Relaxed point defects in AgInS2 (I-42d)

Each is one defect in a periodic cell, named by the atoms that it adds and removes. Nearby atoms may have rearranged, and its site needn't be the most stable one. Unless it was free, the lattice is the bulk crystal's, which may come from another functional.

V in place of one In atom (Ag12In11S24V, charge +2), relaxed in r2SCAN:
48
Lattice="2.9487 -8.8462 -5.6642 2.9487 8.8462 -5.6642 8.8462 -2.9487 5.6642" pbc="T T T"
Ag 5.937 -2.906 -8.42
Ag 5.843 2.901 -8.399
S 4.443 -4.482 -7.049
S 7.249 -1.242 -6.892
S 4.525 1.226 -6.913
In 5.878 -5.953 -5.665
Ag 8.847 -2.942 -5.661
V 5.891 0.002 -5.672
Ag 8.809 2.907 -5.656
Ag 2.954 -2.909 -5.641
S 4.691 -1.356 -4.424
S 7.108 1.365 -4.43
S 7.308 -4.443 -4.276
S 13.238 -4.438 -4.257
S 4.46 4.458 -4.254
S 4.448 -7.383 -4.208
S 10.425 -1.461 -4.246
Ag 2.991 -0.03 -2.953
In 11.768 -3.024 -2.864
Ag 8.777 0.005 -2.903
In 5.922 -8.778 -2.811
Ag 8.854 -5.903 -2.835
In 5.95 -2.999 -2.812
In 5.815 2.972 -2.808
Ag 8.873 5.888 -2.793
S 1.515 -1.517 -1.494
S 10.294 1.526 -1.489
S 10.366 -10.259 -1.434
S 7.394 -7.432 -1.364
S 10.309 -4.353 -1.39
S 4.409 -4.332 -1.407
S 7.331 -1.5 -1.426
S 4.415 1.48 -1.426
S 7.36 4.328 -1.437
In 8.929 -8.856 -0.004
In 2.932 -2.895 -0.005
In 8.803 -2.924 -0.003
Ag 0.036 -0.023 -0.033
Ag 11.814 0.025 -0.045
In 8.852 2.919 -0.007
Ag 5.852 -0.026 0.084
S 7.406 -4.433 1.395
S 10.266 -1.463 1.367
S 7.443 1.467 1.418
S 10.311 -7.388 1.458
S 4.315 -1.491 1.502
In 8.846 -5.889 2.801
In 8.88 0.012 2.824

V in place of one In atom (Ag12In11S24V, atomic moments summing to 1.8 μB), relaxed in r2SCAN:
48
Lattice="2.9487 -8.8462 -5.6642 2.9487 8.8462 -5.6642 8.8462 -2.9487 5.6642" pbc="T T T"
In 8.823 0.007 -8.462
Ag 5.944 -2.9 -8.42
Ag 5.853 2.906 -8.409
S 4.422 -4.485 -7.067
S 7.323 -1.309 -6.971
S 4.483 1.296 -6.984
In 5.892 -5.906 -5.66
Ag 8.84 -2.943 -5.683
V 5.896 -0.007 -5.672
Ag 2.983 2.948 -5.694
Ag 8.811 2.908 -5.656
Ag 2.945 -2.915 -5.63
S 4.599 -1.417 -4.355
S 7.182 1.414 -4.353
S 4.478 -7.362 -4.226
S 7.302 -4.425 -4.249
S 13.212 -4.44 -4.249
S 10.412 -1.48 -4.237
S 4.472 4.449 -4.237
In 5.896 -2.925 -2.853
Ag 2.996 -0.043 -2.907
Ag 8.798 0.036 -2.904
In 5.875 2.919 -2.857
Ag 8.847 -5.898 -2.837
In 11.819 -2.958 -2.814
Ag 8.851 5.885 -2.819
S 1.493 -1.535 -1.452
S 10.339 -10.261 -1.424
S 7.388 -7.447 -1.401
S 10.313 -4.35 -1.414
S 4.424 -4.329 -1.423
S 7.365 -1.52 -1.424
S 4.404 1.525 -1.422
S 10.31 1.529 -1.448
S 7.354 4.326 -1.434
In 8.873 -8.858 0
In 2.941 -2.938 0
In 8.825 -2.941 -0.01
Ag 0.026 -0.015 0.009
Ag 5.873 -0.011 0.023
In 8.849 2.94 -0.008
S 10.282 -7.393 1.437
S 7.427 -4.442 1.398
S 10.254 -1.477 1.398
S 7.445 1.467 1.413
S 4.327 -1.476 1.452
In 8.851 -5.903 2.817
In 8.866 0.001 2.828

V in place of one In atom (Ag12In11S24V, charge -2, atomic moments summing to 1.8 μB), relaxed in r2SCAN:
48
Lattice="2.9487 -8.8462 -5.6642 2.9487 8.8462 -5.6642 8.8462 -2.9487 5.6642" pbc="T T T"
Ag 5.93 -2.907 -8.446
In 8.771 -0.03 -8.445
Ag 5.813 2.875 -8.423
S 4.421 -4.482 -7.081
S 7.264 -1.315 -6.98
S 4.52 1.264 -6.96
In 5.889 -5.912 -5.671
Ag 8.803 -2.904 -5.704
In 11.781 -0.008 -5.664
Ag 3.008 2.913 -5.716
Ag 2.956 8.836 -5.662
Ag 2.94 -2.94 -5.636
V 5.959 0.049 -5.56
S 4.567 -1.447 -4.374
S 7.304 -4.43 -4.26
S 7.301 1.495 -4.271
S 4.473 -7.358 -4.231
S 13.215 -4.438 -4.248
S 10.378 -1.484 -4.244
S 4.473 4.442 -4.243
In 5.86 -2.932 -2.887
Ag 3.007 -0.06 -2.92
Ag 8.823 0.013 -2.869
Ag 8.855 -5.888 -2.836
In 11.835 -2.925 -2.799
In 11.796 2.933 -2.842
In 5.908 2.955 -2.845
Ag 8.841 5.892 -2.829
S 1.49 -1.523 -1.45
S 10.325 -10.259 -1.42
S 7.365 -7.444 -1.438
S 4.415 -4.351 -1.437
S 10.325 -4.365 -1.415
S 7.346 -1.544 -1.438
S 4.416 1.532 -1.439
S 10.332 1.505 -1.422
S 7.352 4.368 -1.395
Ag 5.899 -5.905 -0.008
In 8.837 -2.951 -0.015
In 2.943 -2.945 -0.007
Ag 5.881 -0.009 0.002
In 8.859 2.94 -0.007
S 10.277 -7.402 1.428
S 7.427 -4.425 1.417
S 4.328 -1.466 1.441
S 10.273 -1.481 1.394
S 7.436 1.468 1.413
In 8.863 -0.01 2.822

V in place of one In atom (Ag12In11S24V, charge -1, atomic moments summing to 2.5 μB), relaxed in r2SCAN:
48
Lattice="2.9487 -8.8462 -5.6642 2.9487 8.8462 -5.6642 8.8462 -2.9487 5.6642" pbc="T T T"
Ag 5.909 -0.013 -11.31
Ag 5.931 -2.905 -8.438
In 8.786 -0.032 -8.446
Ag 5.83 2.881 -8.414
S 4.421 -4.49 -7.081
S 7.27 -1.313 -6.995
S 4.503 1.265 -6.986
In 5.893 -5.907 -5.665
Ag 8.791 -2.902 -5.704
In 11.784 -0.012 -5.657
Ag 3.016 2.912 -5.729
Ag 2.937 -2.945 -5.631
V 5.946 0.046 -5.573
S 4.562 -1.461 -4.369
S 7.301 -4.43 -4.252
S 10.377 -1.488 -4.25
S 7.286 1.506 -4.278
S 4.487 -7.362 -4.231
S 13.199 -4.44 -4.248
S 4.472 4.439 -4.248
In 5.859 -2.931 -2.88
Ag 3.012 -0.057 -2.921
Ag 8.81 0.027 -2.883
Ag 8.851 -5.899 -2.835
In 11.824 -2.929 -2.806
In 5.906 2.958 -2.846
Ag 8.841 5.889 -2.822
S 10.324 -10.256 -1.416
S 7.374 -7.452 -1.428
S 10.318 -4.363 -1.419
S 4.415 -4.35 -1.427
S 7.358 -1.55 -1.438
S 1.492 -1.527 -1.444
S 4.411 1.541 -1.44
S 10.328 1.517 -1.429
S 7.349 4.367 -1.392
Ag 5.905 -5.904 0.003
In 2.944 -2.946 -0.003
In 8.847 -2.944 -0.016
Ag 5.884 -0.007 0
In 8.854 2.94 -0.012
S 10.265 -7.403 1.435
S 7.446 -4.421 1.415
S 4.333 -1.468 1.433
S 10.271 -1.475 1.396
S 7.445 1.462 1.41
In 8.852 -5.907 2.827
In 8.863 -0.012 2.827

V in place of one In atom (Ag12In11S24V, charge +1, atomic moments summing to 0.9 μB), relaxed in r2SCAN:
48
Lattice="2.9487 -8.8462 -5.6642 2.9487 8.8462 -5.6642 8.8462 -2.9487 5.6642" pbc="T T T"
Ag 5.922 -2.898 -8.428
Ag 5.858 2.899 -8.393
S 4.432 -4.485 -7.054
S 4.52 1.242 -6.958
S 7.269 -1.264 -6.946
In 5.887 -5.934 -5.661
Ag 8.847 -2.939 -5.669
V 5.89 -0.013 -5.665
Ag 8.807 2.91 -5.655
Ag 2.98 2.972 -5.712
Ag 2.946 -2.912 -5.636
S 4.649 -1.377 -4.37
S 7.129 1.375 -4.382
S 7.31 -4.438 -4.269
S 13.217 -4.437 -4.258
S 4.459 4.464 -4.251
S 4.466 -7.375 -4.212
S 10.425 -1.473 -4.243
Ag 2.993 -0.019 -2.927
Ag 8.781 0.009 -2.906
In 5.9 -8.806 -2.789
Ag 8.852 -5.907 -2.841
In 5.927 -2.965 -2.842
In 11.794 -2.993 -2.829
In 5.839 2.95 -2.847
Ag 8.864 5.89 -2.801
S 1.507 -1.523 -1.478
S 10.298 1.527 -1.478
S 10.359 -10.261 -1.427
S 7.396 -7.437 -1.371
S 10.306 -4.356 -1.4
S 4.421 -4.326 -1.411
S 7.346 -1.511 -1.427
S 4.414 1.506 -1.426
S 7.35 4.329 -1.441
In 8.91 -8.856 0.002
In 2.938 -2.91 -0.003
In 8.813 -2.934 -0.009
Ag 0.037 -0.026 -0.012
In 8.845 2.929 -0.013
Ag 5.859 -0.023 0.061
S 7.414 -4.437 1.397
S 10.264 -1.465 1.37
S 7.446 1.463 1.413
S 10.305 -7.392 1.457
S 4.318 -1.48 1.482
In 8.85 -5.893 2.808
In 8.877 0.004 2.824
